Relaxed structures from a DFT study of CCCH2CH(O)CC adsorbed on W(110)

They can include metastable forms and reference structures, such as a clean host or a free molecule. Learned potentials proposed many of the starting structures, and made any amorphous part.

A slab (C6H3OW64), relaxed in rev-vdW-DF2 with the first 32 atoms held:
74
Lattice="10.9878 0 0 -3.6626 10.3594 0 0 0 22.5" pbc="T T F"
W 0 0 6
W 2.747 0 6
W 5.494 0 6
W 8.241 0 6
W -0.916 2.59 6
W 1.831 2.59 6
W 4.578 2.59 6
W 7.325 2.59 6
W -1.831 5.18 6
W 0.916 5.18 6
W 3.663 5.18 6
W 6.41 5.18 6
W -2.747 7.769 6
W 0 7.769 6
W 2.747 7.769 6
W 5.494 7.769 6
W 0.916 1.295 8.243
W 3.663 1.295 8.243
W 6.41 1.295 8.243
W 9.156 1.295 8.243
W 0 3.885 8.243
W 2.747 3.885 8.243
W 5.494 3.885 8.243
W 8.241 3.885 8.243
W -0.916 6.475 8.243
W 1.831 6.475 8.243
W 4.578 6.475 8.243
W 7.325 6.475 8.243
W -1.831 9.064 8.243
W 0.916 9.064 8.243
W 3.663 9.064 8.243
W 6.41 9.064 8.243
W 2.734 0.004 10.499
W 5.512 0.023 10.469
W 8.248 0.012 10.469
W -0.906 2.573 10.499
W 1.842 2.586 10.506
W 4.59 2.605 10.468
W 7.33 2.596 10.49
W 0.882 5.163 10.461
W 3.65 5.186 10.502
W 6.398 5.185 10.503
W 9.157 5.164 10.488
W 8.245 7.742 10.482
W -0.023 7.758 10.512
W 2.751 7.768 10.476
W 5.483 7.778 10.501
W -3.649 10.344 10.51
W 6.443 1.332 12.639
W 0.001 3.909 12.648
W 2.75 3.88 12.634
W 1.808 6.456 12.64
W 7.31 6.463 12.636
W 6.395 9.037 12.634
W 0.986 9.163 12.588
W 3.685 1.31 12.708
W 9.145 1.285 12.653
W 5.49 3.875 12.654
W 8.253 3.886 12.652
W 3.661 9.08 12.713
W 0.878 1.286 12.765
W -0.891 6.444 12.783
W 4.589 6.449 12.784
W -1.875 8.961 12.762
C 2.18 0.396 14.023
C 3.237 7.363 14.012
C 2.021 8.087 14.187
C -0.353 9.922 14.166
O -1.134 7.764 14.45
C -0.259 8.736 15.152
C 1.17 8.254 15.444
H 1.127 7.302 16
H -0.777 8.955 16.101
H 1.625 9.006 16.116

A slab (C6H3OW64), relaxed in rev-vdW-DF2 with the first 32 atoms held:
74
Lattice="10.9878 0 0 -3.6626 10.3594 0 0 0 22.5" pbc="T T F"
W 0 0 6
W 2.747 0 6
W 5.494 0 6
W 8.241 0 6
W -0.916 2.59 6
W 1.831 2.59 6
W 4.578 2.59 6
W 7.325 2.59 6
W -1.831 5.18 6
W 0.916 5.18 6
W 3.663 5.18 6
W 6.41 5.18 6
W -2.747 7.769 6
W 0 7.769 6
W 2.747 7.769 6
W 5.494 7.769 6
W 0.916 1.295 8.243
W 3.663 1.295 8.243
W 6.41 1.295 8.243
W 9.156 1.295 8.243
W 0 3.885 8.243
W 2.747 3.885 8.243
W 5.494 3.885 8.243
W 8.241 3.885 8.243
W -0.916 6.475 8.243
W 1.831 6.475 8.243
W 4.578 6.475 8.243
W 7.325 6.475 8.243
W -1.831 9.064 8.243
W 0.916 9.064 8.243
W 3.663 9.064 8.243
W 6.41 9.064 8.243
W 0 0.004 10.491
W 8.251 0.018 10.46
W 1.83 2.574 10.484
W 4.565 2.585 10.474
W 7.317 2.595 10.486
W 10.066 2.594 10.495
W 0.922 5.162 10.494
W 3.643 5.174 10.521
W 6.403 5.189 10.487
W 9.145 5.193 10.499
W 0.014 7.749 10.509
W -2.73 7.778 10.459
W 2.738 7.771 10.509
W 5.516 7.791 10.476
W -0.911 10.35 10.488
W 1.837 10.358 10.495
W 0.92 1.292 12.643
W 6.392 1.315 12.637
W 9.141 1.284 12.644
W -0.029 3.871 12.629
W 4.565 6.569 12.642
W -1.862 9.041 12.646
W 6.434 9.078 12.626
W 3.656 1.301 12.651
W 2.758 3.83 12.745
W 8.254 3.845 12.658
W 5.486 3.854 12.7
W -0.935 6.439 12.652
W 0.847 9.078 12.736
W 3.676 9.096 12.686
W 1.788 6.375 12.847
W 7.303 6.452 12.758
C 2.127 8.261 14.009
C 6.007 5.627 14.084
C 4.753 5.079 14.307
C 3.267 7.484 14.253
O 2.362 5.003 14.46
C 3.591 5.308 15.229
C 3.52 6.787 15.587
H 4.477 7.106 16.03
H 3.587 4.636 16.103
H 2.702 6.993 16.295

A slab (C6H3OW64), relaxed in rev-vdW-DF2 with the first 32 atoms held:
74
Lattice="10.9878 0 0 -3.6626 10.3594 0 0 0 22.5" pbc="T T F"
W 0 0 6
W 2.747 0 6
W 5.494 0 6
W 8.241 0 6
W -0.916 2.59 6
W 1.831 2.59 6
W 4.578 2.59 6
W 7.325 2.59 6
W -1.831 5.18 6
W 0.916 5.18 6
W 3.663 5.18 6
W 6.41 5.18 6
W -2.747 7.769 6
W 0 7.769 6
W 2.747 7.769 6
W 5.494 7.769 6
W 0.916 1.295 8.243
W 3.663 1.295 8.243
W 6.41 1.295 8.243
W 9.156 1.295 8.243
W 0 3.885 8.243
W 2.747 3.885 8.243
W 5.494 3.885 8.243
W 8.241 3.885 8.243
W -0.916 6.475 8.243
W 1.831 6.475 8.243
W 4.578 6.475 8.243
W 7.325 6.475 8.243
W -1.831 9.064 8.243
W 0.916 9.064 8.243
W 3.663 9.064 8.243
W 6.41 9.064 8.243
W 0.012 0.014 10.467
W 2.749 0.005 10.495
W -0.917 2.595 10.498
W 1.82 2.598 10.509
W 4.563 2.577 10.478
W 7.273 2.576 10.459
W 3.674 5.133 10.482
W -1.822 5.182 10.48
W 0.908 5.188 10.514
W 6.393 5.157 10.502
W -2.734 7.794 10.475
W 0.003 7.779 10.482
W 2.753 7.761 10.504
W 5.489 7.773 10.482
W 1.836 10.346 10.503
W 4.59 10.353 10.501
W 6.405 1.307 12.631
W 9.157 1.278 12.631
W 8.258 3.843 12.575
W 1.823 6.466 12.64
W 4.575 6.472 12.642
W 7.371 6.552 12.606
W -1.806 9.098 12.646
W 0.909 1.299 12.656
W 3.679 1.321 12.65
W 2.784 3.893 12.658
W -0.929 6.484 12.738
W 0.908 9.055 12.661
W 6.428 9.079 12.709
W 0.027 3.867 12.798
W 3.624 9.085 12.773
W 5.544 3.909 12.963
C -1.386 4.737 14.018
C 4.932 8.129 14.004
C 8.352 5.409 14.164
C 6.048 7.274 14.206
O 6.22 4.355 14.722
C 7.215 5.28 15.239
C 6.529 6.636 15.508
H 7.26 7.3 16
H 7.599 4.841 16.176
H 5.682 6.485 16.198

A slab (C6H3OW64), relaxed in rev-vdW-DF2 with the first 32 atoms held:
74
Lattice="10.9878 0 0 -3.6626 10.3594 0 0 0 22.5" pbc="T T F"
W 0 0 6
W 2.747 0 6
W 5.494 0 6
W 8.241 0 6
W -0.916 2.59 6
W 1.831 2.59 6
W 4.578 2.59 6
W 7.325 2.59 6
W -1.831 5.18 6
W 0.916 5.18 6
W 3.663 5.18 6
W 6.41 5.18 6
W -2.747 7.769 6
W 0 7.769 6
W 2.747 7.769 6
W 5.494 7.769 6
W 0.916 1.295 8.243
W 3.663 1.295 8.243
W 6.41 1.295 8.243
W 9.156 1.295 8.243
W 0 3.885 8.243
W 2.747 3.885 8.243
W 5.494 3.885 8.243
W 8.241 3.885 8.243
W -0.916 6.475 8.243
W 1.831 6.475 8.243
W 4.578 6.475 8.243
W 7.325 6.475 8.243
W -1.831 9.064 8.243
W 0.916 9.064 8.243
W 3.663 9.064 8.243
W 6.41 9.064 8.243
W 0.002 0.01 10.491
W 8.262 0.031 10.457
W -0.899 2.61 10.477
W 1.836 2.581 10.493
W 4.579 2.585 10.484
W 7.335 2.599 10.491
W 0.908 5.165 10.486
W 3.645 5.166 10.466
W 6.406 5.192 10.486
W 9.148 5.189 10.491
W 2.725 7.746 10.466
W -0.002 7.759 10.509
W 5.48 7.79 10.515
W 8.223 7.775 10.509
W -0.912 10.35 10.499
W 1.828 10.355 10.522
W 0.001 3.887 12.636
W 2.756 3.873 12.641
W 5.48 3.893 12.649
W 8.216 3.909 12.641
W 3.606 9.14 12.627
W 0.927 1.275 12.655
W 3.633 1.298 12.685
W 9.175 1.285 12.684
W 6.326 1.385 12.745
W 4.582 6.429 12.662
W 7.35 6.433 12.707
W -0.938 6.489 12.651
W 1.868 6.485 12.711
W -1.851 9.061 12.672
W 0.856 9.089 12.802
W 6.404 9.073 12.769
C 7.624 0.509 13.976
O 5.869 7.383 14.131
C 2.211 8.188 14.05
C 3.472 7.543 14.167
C 4.972 9.926 14.251
C 4.705 7.668 15.095
C 4.964 9.097 15.545
H 4.774 6.904 15.883
H 5.922 9.146 16.087
H 4.153 9.429 16.215
